Relaxed structures from a DFT study of the aqueous equilibrium [TaO(C2H4NO2)(OH)2(H2O)] ⇌ [TaO(C2H4NO2)(OH)3]⁻ + H⁺; ligand, in any protonation state: glycinate

They can include metastable forms and fragments. Learned potentials proposed many of the starting structures.

A dissolved species (2 C, 7 H, 1 N, 6 O and 1 Ta atoms, charge -1, singlet), relaxed in B3LYP-D4 in a continuum of water:
17
pbc="F F F"
Ta 0.143 -0.76 -1.175
N -0.809 0.641 0.594
C 0.245 1.131 1.492
C 1.475 0.229 1.446
O 1.558 -0.572 0.435
O 2.34 0.311 2.325
H -1.463 0.044 1.105
H -1.359 1.422 0.229
H 0.578 2.125 1.155
H -0.091 1.233 2.535
O -0.8 -2.108 -0.024
O 0.79 1.007 -1.829
O 1.191 -1.835 -2.144
O -1.512 -0.508 -2.254
H -0.559 -3.032 -0.184
H 0.468 1.862 -1.514
H -2.195 -1.191 -2.19

A dissolved species with 12 outer waters (2 C, 31 H, 1 N, 18 O and 1 Ta atoms, charge -1, singlet), relaxed in B3LYP-D4 in a continuum of water:
53
pbc="F F F"
Ta -0.568 -0.718 -0.136
N 0.562 1.357 -0.129
C -0.32 2.502 -0.405
C -1.626 2.059 -1.049
O -1.869 0.802 -1.05
O -2.406 2.915 -1.507
H 1.034 1.485 0.768
H 1.299 1.301 -0.835
H -0.587 2.999 0.54
H 0.162 3.253 -1.047
O 0.857 -1.427 0.728
O -1.392 0.041 1.548
O -1.851 -2.155 -0.34
O 0.141 -0.816 -1.996
H -2.245 0.535 1.518
H -1.879 -2.881 0.337
H 1.119 -0.795 -2.124
O 1.048 -4.142 1.022
H 1.042 -3.159 0.902
H 1.617 -4.296 1.79
O 4.718 -1.599 -3.949
H 4.082 -1.14 -3.347
H 5.571 -1.174 -3.774
O -4.905 2.054 -0.769
H -4.07 2.407 -1.164
H -5.504 2.814 -0.719
O 1.314 -1.318 3.463
H 1.069 -0.376 3.585
H 1.22 -1.431 2.489
O 0.285 1.307 3.259
H -0.237 1.663 3.993
H -0.378 0.892 2.646
O -1.679 -4.017 1.662
H -1.652 -3.333 2.376
H -0.728 -4.201 1.484
O 3.399 -0.588 0.382
H 2.474 -0.894 0.576
H 3.478 0.268 0.829
O 2.181 2.169 -3.152
H 1.271 1.894 -3.429
H 2.045 2.843 -2.469
O -1.49 -1.924 3.48
H -1.574 -1.21 2.8
H -0.53 -1.891 3.681
O 2.878 -0.384 -2.313
H 3.143 -0.387 -1.36
H 2.733 0.562 -2.551
O -3.828 1.342 1.677
H -3.739 2.163 2.184
H -4.245 1.615 0.823
O -0.202 1.068 -3.916
H -0.214 0.377 -3.202
H -1.025 1.567 -3.811

A dissolved species with 12 outer waters (2 C, 31 H, 1 N, 18 O and 1 Ta atoms, charge -1, singlet), relaxed in B3LYP-D4 in a continuum of water:
53
pbc="F F F"
Ta 0.39 -0.579 -0.359
N 0.613 1.743 -0.473
C -0.463 2.404 -1.229
C -1.225 1.409 -2.092
O -0.914 0.178 -1.964
O -2.132 1.811 -2.85
H 0.632 2.097 0.486
H 1.531 1.98 -0.872
H -1.192 2.853 -0.538
H -0.08 3.211 -1.87
O 1.657 -0.581 0.947
O -1.162 -0.113 0.778
O -0.195 -2.433 -0.574
O 1.627 -0.686 -1.938
H -2.09 -0.268 0.487
H -0.98 -2.767 -0.062
H 2.548 -0.896 -1.722
O -2.328 -3.205 0.911
H -1.913 -3.008 1.788
H -2.89 -2.431 0.699
O -0.957 -2.732 3.283
H -1.027 -1.762 3.451
H -0.011 -2.849 3.037
O 4.097 0.395 0.262
H 4.569 0.606 1.081
H 3.222 0.026 0.554
O -1.036 0.051 3.472
H -0.098 0.318 3.591
H -1.137 0.047 2.485
O -4.096 -0.156 -2.584
H -4.962 0.245 -2.754
H -3.441 0.554 -2.781
O -3.708 -0.85 0.043
H -4.44 -0.475 0.555
H -3.891 -0.608 -0.901
O 1.684 0.774 3.305
H 2.299 0.296 3.881
H 1.724 0.294 2.439
O 1.745 -2.826 2.492
H 1.774 -1.985 1.966
H 2.415 -2.727 3.184
O 2.025 1.501 -3.592
H 2.543 2.008 -2.936
H 1.802 0.683 -3.09
O -2.848 4.473 -2.928
H -2.575 4.855 -2.081
H -2.566 3.528 -2.875
O 1.718 -4.349 0.102
H 1.881 -3.988 0.997
H 1.051 -3.718 -0.253
O 3.455 2.51 -1.349
H 3.748 1.796 -0.728
H 3.605 3.345 -0.882

A dissolved species with 12 outer waters (2 C, 33 H, 1 N, 19 O and 1 Ta atoms, charge -1, singlet), relaxed in B3LYP-D4 in a continuum of water:
56
pbc="F F F"
Ta 0.723 -0.09 0.394
N 1.281 0.125 -1.878
C 0.943 -1.03 -2.72
C 0.756 -2.253 -1.845
O 0.823 -2.043 -0.578
O 0.527 -3.368 -2.34
H 0.834 0.973 -2.228
H 2.29 0.293 -1.91
H -0.003 -0.851 -3.249
H 1.715 -1.235 -3.476
O 2.663 -0.444 0.622
O 0.247 0.965 2.081
O -1.068 -0.017 -0.382
O 0.236 -1.483 1.812
O 1.157 1.886 -0.028
H 3.19 0.261 1.073
H -0.069 0.371 2.778
H -1.521 -0.322 -1.206
H 0.332 -2.375 1.444
H 1.129 2.432 0.771
O -1.205 -4.673 -0.575
H -0.569 -4.258 -1.203
H -1.585 -5.419 -1.062
O -3.213 0.647 1.117
H -2.97 1.533 1.456
H -2.426 0.414 0.56
O -2.565 -0.907 -2.454
H -2.802 -0.228 -3.102
H -3.366 -1.011 -1.878
O -1.009 3.211 -1.065
H -1.606 2.567 -1.475
H -0.217 2.68 -0.798
O -3.3 -3.301 0.702
H -2.534 -3.71 0.24
H -2.917 -2.749 1.427
O -4.551 -1.236 -0.606
H -4.326 -0.491 -0.015
H -4.136 -2.021 -0.166
O 4.425 -0.041 -1.53
H 4.336 0.93 -1.433
H 3.897 -0.375 -0.772
O -1.671 2.976 1.736
H -0.979 2.296 1.91
H -1.541 3.185 0.787
O -2.36 -1.556 2.648
H -2.742 -0.745 2.245
H -1.403 -1.515 2.393
O 4.185 1.605 1.731
H 4.13 2.112 0.894
H 3.501 2.007 2.318
O 3.632 2.588 -0.85
H 2.68 2.385 -0.645
H 3.644 3.478 -1.233
O 2.123 2.475 3.365
H 1.851 3.401 3.274
H 1.405 1.953 2.924

A dissolved species with 12 outer waters (2 C, 33 H, 1 N, 19 O and 1 Ta atoms, charge -1, singlet), relaxed in B3LYP-D4 in a continuum of water:
56
pbc="F F F"
Ta 0.101 -0.386 0.219
N 1.439 0.24 -1.611
C 1.254 -0.577 -2.815
C 0.708 -1.932 -2.421
O 0.311 -2.032 -1.203
O 0.623 -2.858 -3.244
H 1.251 1.221 -1.82
H 2.422 0.198 -1.319
H 0.512 -0.107 -3.478
H 2.185 -0.7 -3.388
O 1.84 -1.088 0.947
O -0.742 0.273 1.984
O -1.332 0.212 -0.989
O -0.9 -1.951 0.979
O 0.773 1.535 0.503
H 2.544 -0.427 1.079
H -1.284 -0.438 2.358
H -1.94 -0.438 -1.433
H -0.87 -2.711 0.378
H 0.449 1.907 1.336
O -1.832 -4.005 -2.623
H -0.922 -3.72 -2.873
H -2.196 -4.412 -3.423
O -2.578 2.29 1.616
H -2.437 2.575 0.682
H -1.886 1.598 1.763
O 4.564 -0.107 -1.063
H 4.284 -1.033 -0.896
H 4.279 0.389 -0.263
O 0.719 1.063 4.121
H 0.3 1.884 4.422
H 0.197 0.787 3.321
O -2.15 2.799 -1.096
H -1.887 1.844 -1.142
H -1.29 3.269 -1.158
O 3.416 1.288 3.753
H 3.698 2.104 4.192
H 2.437 1.24 3.902
O 0.522 3.68 -1.14
H 0.682 2.922 -0.52
H 0.793 4.47 -0.651
O -4.802 0.728 1.427
H -3.999 1.312 1.488
H -5.437 1.231 0.894
O -4.432 -1.769 0.355
H -5.325 -2.138 0.289
H -4.557 -0.862 0.732
O 3.464 -2.665 -0.557
H 3.984 -3.218 0.045
H 2.805 -2.202 0.023
O -3.074 -1.561 -2.037
H -2.655 -2.432 -2.228
H -3.596 -1.695 -1.21
O 3.491 1.418 1.004
H 2.541 1.58 0.798
H 3.536 1.406 1.99

A dissolved species (2 C, 10 H, 1 N, 7 O and 1 Ta atoms, singlet), relaxed in B3LYP-D4 in a continuum of water:
21
pbc="F F F"
Ta 0.535 0.61 -1.399
N -1.416 -0.459 1.708
C -0.327 -1.461 1.803
C 1.034 -0.9 1.395
O 2.048 -1.49 1.776
O 1.034 0.156 0.659
H -2.326 -0.899 1.893
H -1.297 0.289 2.402
H -0.566 -2.291 1.122
H -0.282 -1.852 2.827
O 2.449 0.292 -1.722
O 0.193 0.988 -3.273
O 0.741 2.482 -0.879
O 0.006 -1.267 -1.57
O -1.395 0.784 -0.708
H 0.316 1.876 -3.64
H -1.46 0.004 0.746
H -0.813 -1.666 -1.244
H 0.159 3.06 -0.367
H 3.071 0.06 -1.017
H -1.703 1.681 -0.511

A dissolved species (2 C, 8 H, 1 N, 6 O and 1 Ta atoms, singlet), relaxed in B3LYP-D4 in a continuum of water:
18
pbc="F F F"
Ta 0.844 0.932 0.184
N -1.093 0.046 -0.758
C -0.876 -1.285 -1.352
C 0.35 -1.941 -0.734
O 1.127 -1.13 -0.072
O 0.586 -3.136 -0.886
H -1.8 -0.009 -0.019
H -1.465 0.696 -1.456
H -1.749 -1.942 -1.239
H -0.671 -1.177 -2.429
O -0.305 2.409 0.742
O 1.464 1.5 -1.361
O 2.376 1.055 1.39
O -0.214 0.045 2.139
H -0.47 3.149 0.139
H 3.253 1.291 1.053
H -0.295 -0.919 2.23
H -1.063 0.415 2.429

A dissolved species (2 C, 8 H, 1 N, 6 O and 1 Ta atoms, singlet), relaxed in B3LYP-D4 in a continuum of water:
18
pbc="F F F"
Ta 1.751 -0.276 -0.704
N -1.42 -0.402 1.571
C -2.121 0.175 0.399
C -1.461 -0.197 -0.924
O -2.059 0.025 -1.973
O -0.283 -0.728 -0.851
H -1.5 -1.427 1.591
H -1.826 -0.048 2.446
H -2.099 1.27 0.492
H -3.168 -0.153 0.399
O 3.461 0.624 -0.433
O 1.52 0.621 -2.453
O 2.324 -1.944 -0.869
O 1.182 0.179 1.177
H -0.385 -0.159 1.555
H 3.499 1.578 -0.263
H 0.737 0.421 -2.986
H 1.85 0.442 1.827

A dissolved species (2 C, 10 H, 1 N, 7 O and 1 Ta atoms, singlet), relaxed in B3LYP-D4 in a continuum of water:
21
pbc="F F F"
Ta -0.726 0.613 -0.296
N 1.514 0.506 0.361
C 2.091 -0.849 0.411
C 0.979 -1.872 0.555
O 1.218 -3.042 0.868
O -0.204 -1.424 0.293
H 1.559 0.936 1.29
H 2.08 1.097 -0.252
H 2.821 -0.961 1.224
H 2.607 -1.061 -0.538
O -2.322 1.544 -1.035
O -0.099 2.485 -0.366
O -1.168 0.678 1.61
O -0.045 -0.006 -2.018
O -2.468 -0.867 -0.551
H -2.186 2.495 -1.156
H 0.752 2.788 -0.021
H -1.087 -0.076 2.211
H 0.411 -0.837 -2.21
H -3.347 -0.487 -0.391
H -2.381 -1.657 0.009

A dissolved species (2 C, 10 H, 1 N, 7 O and 1 Ta atoms, singlet), relaxed in B3LYP-D4 in a continuum of water:
21
pbc="F F F"
Ta -0.387 1.188 1.026
N 1.262 -1.476 -1.191
C -0.113 -1.909 -1.538
C -1.123 -0.767 -1.474
O -2.227 -0.924 -1.995
O -0.749 0.302 -0.859
H 1.287 -1.009 -0.232
H 1.9 -2.281 -1.177
H -0.422 -2.678 -0.815
H -0.115 -2.353 -2.541
O 0.907 2.309 -0.007
O 0.057 1.714 2.852
O -1.865 0.017 1.578
O -1.568 2.742 0.837
O 1.069 -0.213 1.187
H 1.631 -0.806 -1.877
H 1.685 1.869 -0.379
H 0.643 1.175 3.402
H -2.489 -0.47 1.023
H -1.276 3.609 0.521
H 1.895 -0.038 1.659

A dissolved species (2 C, 8 H, 1 N, 6 O and 1 Ta atoms, singlet), relaxed in B3LYP-D4 in a continuum of water:
18
pbc="F F F"
Ta -0.901 0.156 1.67
N 1.671 -0.801 -1.099
C 0.642 -0.339 -2.06
C -0.773 -0.435 -1.5
O -0.877 -0.69 -0.236
O -1.726 -0.267 -2.256
H 1.598 -1.812 -0.925
H 2.614 -0.623 -1.465
H 0.842 0.716 -2.297
H 0.716 -0.923 -2.986
O -1.221 -1.357 2.533
O -0.737 1.362 3.196
O 1.048 0.423 1.221
O -2.562 1.064 1.093
H 1.57 -0.306 -0.163
H -0.512 2.297 3.073
H 1.641 0.795 1.89
H -3.031 0.738 0.31

A dissolved species with 12 outer waters (2 C, 32 H, 1 N, 18 O and 1 Ta atoms, singlet), relaxed in B3LYP-D4 in a continuum of water:
54
pbc="F F F"
Ta 0.233 1.745 0.447
N -0.991 0.716 -1.278
C -0.974 -0.752 -1.179
C 0.2 -1.226 -0.343
O 0.847 -0.318 0.293
O 0.475 -2.438 -0.27
H -0.592 1.015 -2.171
H -1.955 1.057 -1.268
H -0.934 -1.24 -2.163
H -1.886 -1.1 -0.675
O -1.151 0.926 1.578
O 1.411 2.229 1.866
O -0.739 3.317 0.085
O 1.584 1.92 -0.972
H -1.447 3.604 -0.569
H -1.06 0.039 2.013
H 1.868 1.199 -1.589
H 2.4 2.096 1.945
O -4.355 1.949 -1.485
H -4.256 1.303 -2.199
H -4.15 1.449 -0.647
O -0.962 -1.513 2.813
H -1.427 -2.169 2.251
H -0.036 -1.837 2.798
O 4.015 3.094 -0.509
H 3.125 2.713 -0.721
H 4.595 2.787 -1.222
O 2.383 -0.03 -2.703
H 1.632 -0.325 -3.24
H 2.688 -0.841 -2.226
O 3.438 -0.833 1.141
H 2.533 -0.578 0.85
H 3.248 -1.528 1.798
O 4.041 1.777 1.918
H 3.968 0.82 1.698
H 4.203 2.223 1.053
O -3.792 0.656 0.809
H -3.892 -0.309 0.634
H -2.849 0.78 1.071
O -1.911 -3.431 0.95
H -1.107 -3.327 0.401
H -1.958 -4.371 1.181
O 1.588 -2.727 2.326
H 1.602 -3.649 2.623
H 1.297 -2.763 1.387
O 3.231 -2.263 -1.288
H 2.354 -2.61 -1.04
H 3.521 -1.813 -0.464
O -2.613 4.017 -1.611
H -2.26 4.069 -2.512
H -3.256 3.258 -1.624
O -4.19 -2.038 0.268
H -3.383 -2.574 0.453
H -4.355 -2.155 -0.679

A dissolved species with 12 outer waters (2 C, 32 H, 1 N, 18 O and 1 Ta atoms, singlet), relaxed in B3LYP-D4 in a continuum of water:
54
pbc="F F F"
Ta 0.67 1.936 1.371
N -1.024 0.889 0.138
C -0.893 -0.575 0.095
C 0.438 -1.029 0.666
O 1.184 -0.126 1.185
O 0.761 -2.231 0.628
H -0.996 1.274 -0.808
H -1.945 1.129 0.527
H -0.988 -0.967 -0.928
H -1.682 -1.049 0.695
O -0.345 1.397 2.875
O 2.284 2.439 2.301
O -0.292 3.597 1.079
O 1.517 2.04 -0.426
H -0.185 4.063 0.215
H -0.997 0.683 3.137
H 1.627 1.313 -1.085
H 3.073 2.697 1.77
O 2.036 -3.895 -2.863
H 1.163 -3.929 -2.418
H 1.953 -3.191 -3.546
O -2.825 3.713 2.177
H -3.319 4.424 1.742
H -1.927 3.733 1.765
O -2.204 -0.406 3.414
H -1.981 -1.305 3.074
H -2.83 -0.008 2.769
O 4.073 2.976 0.219
H 4.167 3.918 0.011
H 3.228 2.705 -0.209
O -0.424 -3.746 -1.333
H 0.007 -3.197 -0.631
H -0.835 -3.099 -1.927
O -3.611 1.162 1.61
H -3.441 2.114 1.829
H -4.512 1.124 1.26
O 0.372 4.322 -1.503
H 0.909 3.518 -1.309
H 1.017 5.039 -1.598
O 3.086 -2.096 -1.013
H 2.825 -2.801 -1.654
H 2.467 -2.23 -0.268
O 1.774 -0.033 -2.264
H 2.255 -0.751 -1.772
H 0.846 -0.311 -2.25
O -2.64 -4.124 0.398
H -1.91 -4.05 -0.259
H -3.361 -3.593 0.026
O -1.448 -2.978 2.633
H -0.547 -2.879 2.282
H -1.943 -3.364 1.871
O 2.069 -1.695 -4.6
H 1.314 -1.543 -5.189
H 1.993 -1.001 -3.911

A dissolved species with 12 outer waters (2 C, 32 H, 1 N, 18 O and 1 Ta atoms, singlet), relaxed in B3LYP-D4 in a continuum of water:
54
pbc="F F F"
Ta 0.438 0.6 -0.896
N -1.753 0.121 -1.583
C -1.908 -1.249 -2.098
C -0.551 -1.888 -2.342
O 0.474 -1.195 -1.959
O -0.453 -3.015 -2.839
H -2.403 0.29 -0.812
H -1.978 0.805 -2.315
H -2.431 -1.877 -1.363
H -2.488 -1.28 -3.032
O -0.413 1.896 0.348
O 0.681 1.694 -2.284
O 2.224 0.422 -0.191
O -0.196 -0.837 0.711
H -0.525 2.795 0.001
H 2.971 1.018 -0.49
H -0.284 -1.828 0.616
H -0.54 -0.616 1.62
O -1.252 -0.412 3.127
H -0.604 0.058 3.71
H -1.894 0.269 2.813
O -0.488 -3.478 0.728
H -0.868 -3.503 1.64
H -1.162 -3.877 0.13
O -2.721 1.501 1.809
H -3.389 1.097 1.234
H -1.935 1.64 1.228
O -1.454 -3.154 3.284
H -2.372 -3.426 3.434
H -1.472 -2.167 3.287
O 4.146 2.154 -0.875
H 3.994 2.807 -0.152
H 3.765 2.571 -1.684
O 0.717 0.829 4.555
H 1.132 1.278 3.777
H 0.439 1.546 5.144
O 3.569 3.806 1.299
H 3.122 4.629 1.048
H 2.863 3.241 1.691
O 1.705 1.948 2.244
H 2.103 1.243 1.697
H 0.873 2.119 1.752
O -2.076 -4.685 -1.217
H -3.008 -4.427 -1.28
H -1.632 -4.199 -1.942
O 2.847 3.104 -3.139
H 2.633 4.049 -3.114
H 2.008 2.644 -2.884
O 1.523 -4.322 -1.12
H 1.007 -3.936 -1.854
H 0.987 -4.092 -0.336
O -1.488 2.15 -3.94
H -1.828 3.042 -3.774
H -0.657 2.098 -3.415

A dissolved species with 12 outer waters (2 C, 32 H, 1 N, 18 O and 1 Ta atoms, singlet), relaxed in B3LYP-D4 in a continuum of water:
54
pbc="F F F"
Ta 0.918 -0.922 -0.124
N -1.086 -1.559 -1.097
C -0.968 -2.817 -1.852
C 0.249 -3.607 -1.388
O 1.092 -2.928 -0.662
O 0.419 -4.78 -1.707
H -1.798 -1.649 -0.363
H -1.4 -0.794 -1.713
H -1.867 -3.443 -1.768
H -0.812 -2.595 -2.919
O -0.105 0.676 0.396
O 1.608 -0.301 -1.645
O 2.439 -0.828 1.097
O -0.106 -1.919 1.672
H -0.251 1.391 -0.277
H 3.054 -0.072 0.921
H -1.102 -1.896 1.735
H 0.279 -1.649 2.546
O 2.191 2.202 -4.748
H 1.59 1.421 -4.642
H 1.632 2.901 -5.119
O 3.708 1.612 0.639
H 3.495 1.873 -0.277
H 2.971 1.997 1.166
O 1.449 -1.101 3.71
H 1.183 -0.213 4.049
H 1.998 -0.913 2.918
O 1.383 2.376 2.015
H 1.069 3.267 1.797
H 0.836 1.768 1.462
O 2.34 2.293 -1.953
H 2.42 2.405 -2.928
H 2.132 1.331 -1.853
O -2.187 0.972 2.141
H -1.404 0.883 1.542
H -1.81 1.005 3.033
O 0.767 1.461 4.532
H -0.177 1.598 4.699
H 0.942 1.886 3.658
O -1.694 0.747 -2.929
H -2.526 1.063 -3.311
H -1.308 1.515 -2.449
O 0.662 -0.027 -4.211
H -0.244 0.249 -3.952
H 1.079 -0.211 -3.337
O -0.315 2.63 -1.46
H 0.655 2.679 -1.671
H -0.582 3.515 -1.17
O -2.739 -1.655 1.516
H -3.357 -2.138 2.111
H -2.735 -0.714 1.811
O -4.473 -3.101 3.122
H -4.167 -3.199 4.038
H -5.347 -2.688 3.202

A dissolved species (2 C, 7 H, 1 N, 6 O and 1 Ta atoms, charge -1, singlet), relaxed in B3LYP-D4 in a continuum of water:
17
pbc="F F F"
Ta -0.203 1.299 -0.187
N 0.44 -0.479 1.215
C 0.569 -1.765 0.506
C -0.253 -1.784 -0.782
O -0.662 -0.643 -1.206
O -0.457 -2.863 -1.359
H 1.317 -0.251 1.688
H -0.267 -0.552 1.95
H 1.619 -1.913 0.212
H 0.279 -2.617 1.138
O 1.579 0.895 -1.026
O -2.006 0.95 0.631
O -0.877 2.326 -1.733
O 0.305 2.497 1.027
H 2.32 1.433 -0.713
H -2.532 0.222 0.269
H -1.168 3.244 -1.632

A dissolved species (2 C, 9 H, 1 N, 7 O and 1 Ta atoms, charge -1, singlet), relaxed in B3LYP-D4 in a continuum of water:
20
pbc="F F F"
Ta -0.845 1.802 -0.104
N 1.366 -1.093 1.072
C 0.994 -1.933 -0.089
C -0.37 -1.56 -0.675
O -0.8 -2.285 -1.592
O -0.968 -0.547 -0.194
H 1.358 -0.049 0.793
H 0.709 -1.216 1.851
H 1.759 -1.799 -0.867
H 0.989 -2.99 0.209
O -0.853 3.584 -0.029
O -1.028 1.418 1.86
O 1.182 1.423 0.247
O -2.815 1.578 -0.448
O -0.381 1.6 -2.052
H -0.197 0.724 -2.416
H 2.3 -1.339 1.417
H -1.014 0.492 2.139
H 1.732 1.522 -0.544
H -3.119 0.668 -0.578

A dissolved species (2 C, 7 H, 1 N, 6 O and 1 Ta atoms, charge -1, singlet), relaxed in B3LYP-D4 in a continuum of water:
17
pbc="F F F"
Ta -0.139 0.467 -1.48
N 0.794 -0.023 0.761
C -0.203 -0.721 1.586
C -1.621 -0.519 1.059
O -1.729 -0.065 -0.145
O -2.591 -0.819 1.765
H 1.063 0.859 1.203
H 1.652 -0.575 0.699
H -0.168 -0.42 2.644
H -0.014 -1.806 1.551
O 0.109 -1.509 -1.665
O 1.691 0.873 -2.103
O -0.383 2.285 -0.68
O -1.092 0.721 -2.971
H 0.456 -2.088 -0.974
H 2.452 0.841 -1.507
H -0.277 2.498 0.256

A dissolved species (2 C, 7 H, 1 N, 6 O and 1 Ta atoms, charge -1, singlet), relaxed in B3LYP-D4 in a continuum of water:
17
pbc="F F F"
Ta 0.223 -1.284 0.257
N -1.23 0.417 -0.467
C -0.56 1.714 -0.669
C 0.727 1.815 0.147
O 1.185 0.712 0.616
O 1.274 2.92 0.289
H -1.703 0.129 -1.327
H -1.963 0.506 0.241
H -0.272 1.812 -1.727
H -1.216 2.562 -0.426
O 1.062 -0.95 -1.536
O -0.971 -2.53 -0.181
O 1.798 -2.249 0.962
O -0.58 -0.873 2.052
H 1.687 -3.057 1.482
H 0.773 -1.533 -2.253
H -0.235 -0.111 2.539

A dissolved species (2 C, 9 H, 1 N, 7 O and 1 Ta atoms, charge -1, singlet), relaxed in B3LYP-D4 in a continuum of water:
20
pbc="F F F"
Ta 1.301 1.34 0.626
N -0.38 -1.835 -0.884
C -1.596 -1.397 -0.159
C -1.739 0.126 -0.129
O -2.829 0.584 0.258
O -0.73 0.815 -0.49
H 0.511 -1.377 -0.485
H -0.432 -1.588 -1.879
H -1.525 -1.759 0.877
H -2.481 -1.851 -0.623
O 1.747 1.844 -1.262
O 0.264 3.004 1.053
O 2.836 1.884 1.36
O 0.42 0.378 2.163
O 1.794 -0.621 0.093
H -0.272 -2.855 -0.83
H 1.143 1.537 -1.953
H -0.669 2.994 0.796
H 0.184 -0.555 2.081
H 2.453 -0.667 -0.615

A dissolved species (2 C, 7 H, 1 N, 6 O and 1 Ta atoms, charge -1, singlet), relaxed in B3LYP-D4 in a continuum of water:
17
pbc="F F F"
Ta 0.669 -0.16 -1.304
N 0.056 0.536 0.98
C -1.272 0.015 1.33
C -1.618 -1.22 0.503
O -2.549 -1.957 0.843
O -0.912 -1.408 -0.564
H 0.077 1.553 1.078
H 0.756 0.179 1.634
H -1.373 -0.226 2.398
H -2.037 0.771 1.09
O -0.7 1.214 -1.742
O 0.747 -0.978 -2.895
O 2.041 1.286 -1.349
O 1.939 -1.341 -0.324
H -1.013 1.896 -1.133
H 2.951 1.039 -1.13
H 2.238 -1.198 0.584

A dissolved species (2 C, 9 H, 1 N, 7 O and 1 Ta atoms, charge -1, singlet), relaxed in B3LYP-D4 in a continuum of water:
20
pbc="F F F"
Ta -0.559 -1.446 0.159
N -0.343 2.296 -0.77
C 0.794 2.238 0.15
C 1.631 0.965 0.022
O 2.83 1.008 0.334
O 1.052 -0.11 -0.392
H -0.018 2.39 -1.735
H -1.259 0.933 -0.574
H 1.476 3.099 0.058
H 0.408 2.241 1.185
O -1.686 0.03 -0.368
O 0.956 -2.656 0.62
O -0.53 -2.106 -1.731
O -0.43 -0.758 2.041
O -1.974 -2.694 0.679
H -0.9 3.13 -0.573
H 1.887 -2.403 0.554
H 0.019 -2.873 -1.951
H -0.989 -0.005 2.277
H -2.365 -3.28 0.014

A dissolved species (2 C, 7 H, 1 N, 6 O and 1 Ta atoms, charge -1, singlet), relaxed in B3LYP-D4 in a continuum of water:
17
pbc="F F F"
Ta -0.861 0.363 0.874
N -0.068 -1.036 -0.844
C 1.18 -0.547 -1.457
C 1.941 0.393 -0.523
O 1.28 0.851 0.478
O 3.117 0.691 -0.784
H -0.786 -1.158 -1.561
H 0.082 -1.96 -0.431
H 0.938 0.035 -2.359
H 1.841 -1.371 -1.764
O 0.038 -1.028 2.029
O -2.476 -0.38 0.825
O -0.929 1.761 2.263
O -1.089 1.622 -0.686
H -1.744 1.935 2.755
H -0.531 -1.747 2.341
H -1.934 1.577 -1.155

A dissolved species (2 C, 7 H, 1 N, 6 O and 1 Ta atoms, charge -1, singlet), relaxed in B3LYP-D4 in a continuum of water:
17
pbc="F F F"
Ta -0.927 0.339 0.81
N 0.023 -1.041 -0.843
C 1.289 -0.511 -1.381
C 1.957 0.456 -0.404
O 1.215 0.9 0.546
O 3.139 0.786 -0.584
H -0.644 -1.193 -1.604
H 0.18 -1.957 -0.415
H 1.082 0.063 -2.297
H 1.995 -1.311 -1.645
O -0.057 -1.012 2.033
O -2.509 -0.462 0.667
O -1.136 1.74 2.182
O -1.099 1.582 -0.769
H -1.97 1.845 2.662
H -0.616 -1.75 2.313
H -1.923 1.524 -1.273

A dissolved species with 12 outer waters (2 C, 31 H, 1 N, 18 O and 1 Ta atoms, charge -1, singlet), relaxed in B3LYP-D4 in a continuum of water:
53
pbc="F F F"
Ta 0.177 0.681 -0.185
N 0.965 -0.919 1.358
C 1.414 -2.177 0.737
C 0.881 -2.298 -0.684
O 0.401 -1.236 -1.197
O 0.944 -3.382 -1.301
H 1.718 -0.506 1.912
H 0.196 -1.094 2.012
H 2.513 -2.185 0.665
H 1.117 -3.06 1.32
O 2.094 0.86 -0.628
O -1.626 -0.144 0.217
O -0.436 1.592 -1.794
O 0.075 1.856 1.196
H 2.811 0.898 0.05
H -1.984 -0.828 -0.395
H -1.126 2.301 -1.697
O 2.1 -5.625 -0.188
H 1.393 -6.082 0.289
H 1.67 -4.817 -0.556
O -3.478 1.827 0.662
H -3.146 2.129 1.531
H -2.869 1.073 0.456
O -0.141 -0.025 -4.092
H -0.392 -0.941 -3.853
H -0.361 0.52 -3.304
O -2.768 -1.924 -1.594
H -3.148 -2.716 -1.186
H -2.118 -2.264 -2.253
O -0.292 4.504 0.554
H -0.656 4.927 1.346
H -0.112 3.57 0.826
O -1.965 -0.711 2.88
H -1.963 0.212 3.2
H -1.909 -0.591 1.901
O -0.809 -2.742 -3.397
H -0.959 -3.452 -4.039
H -0.126 -3.078 -2.769
O -2.267 3.526 -1.184
H -2.78 2.972 -0.546
H -1.63 4.007 -0.608
O 3.945 0.982 1.409
H 3.305 1.292 2.099
H 4.206 0.092 1.687
O 2.614 0.147 -3.281
H 1.699 0.05 -3.623
H 2.486 0.388 -2.335
O 2.01 1.967 3.084
H 1.737 1.372 3.799
H 1.266 1.937 2.427
O -1.888 2.157 3.024
H -1.664 2.857 3.654
H -1.12 2.101 2.398

A dissolved species with 12 outer waters (2 C, 31 H, 1 N, 18 O and 1 Ta atoms, charge -1, singlet), relaxed in B3LYP-D4 in a continuum of water:
53
pbc="F F F"
Ta -0.024 1.422 -0.446
N 0.454 -0.545 0.755
C 0.183 -1.781 0.005
C 0.008 -1.514 -1.481
O -0.052 -0.298 -1.853
O -0.109 -2.482 -2.268
H 1.439 -0.527 1.048
H -0.1 -0.532 1.613
H 0.977 -2.529 0.141
H -0.754 -2.237 0.354
O 1.91 1.3 -0.977
O -1.898 0.855 -0.15
O -0.462 2.767 -1.791
O 0.214 2.357 1.084
H 2.558 1.819 -0.45
H -2.394 0.171 -0.669
H 0.075 3.595 -1.838
O -0.196 1.434 3.57
H 0.028 1.799 2.672
H 0.488 0.771 3.747
O 3.802 2.78 0.464
H 3.18 3.491 0.746
H 4.034 2.312 1.28
O 1.121 5.035 -1.702
H 0.619 5.858 -1.801
H 1.348 4.985 -0.742
O 3.428 -0.9 1.416
H 3.492 -0.954 0.431
H 3.783 -0.025 1.635
O -2.334 -2.456 2.527
H -2.387 -1.462 2.534
H -2.914 -2.745 3.247
O -3.285 -3.297 0.064
H -2.932 -3.026 0.945
H -2.575 -3.842 -0.349
O 1.743 4.531 0.939
H 1.616 5.142 1.68
H 1.114 3.77 1.084
O 3.275 -0.96 -1.333
H 2.752 -0.109 -1.302
H 4.078 -0.749 -1.831
O -2.476 0.245 2.457
H -2.308 0.486 1.511
H -1.707 0.629 2.938
O -2.228 -1.824 -3.91
H -2.633 -2.638 -4.244
H -1.403 -2.117 -3.456
O -3.389 -1.008 -1.466
H -3.357 -1.833 -0.921
H -3.031 -1.273 -2.342
O -1.298 -4.734 -1.273
H -0.691 -5.189 -0.67
H -0.781 -3.968 -1.624
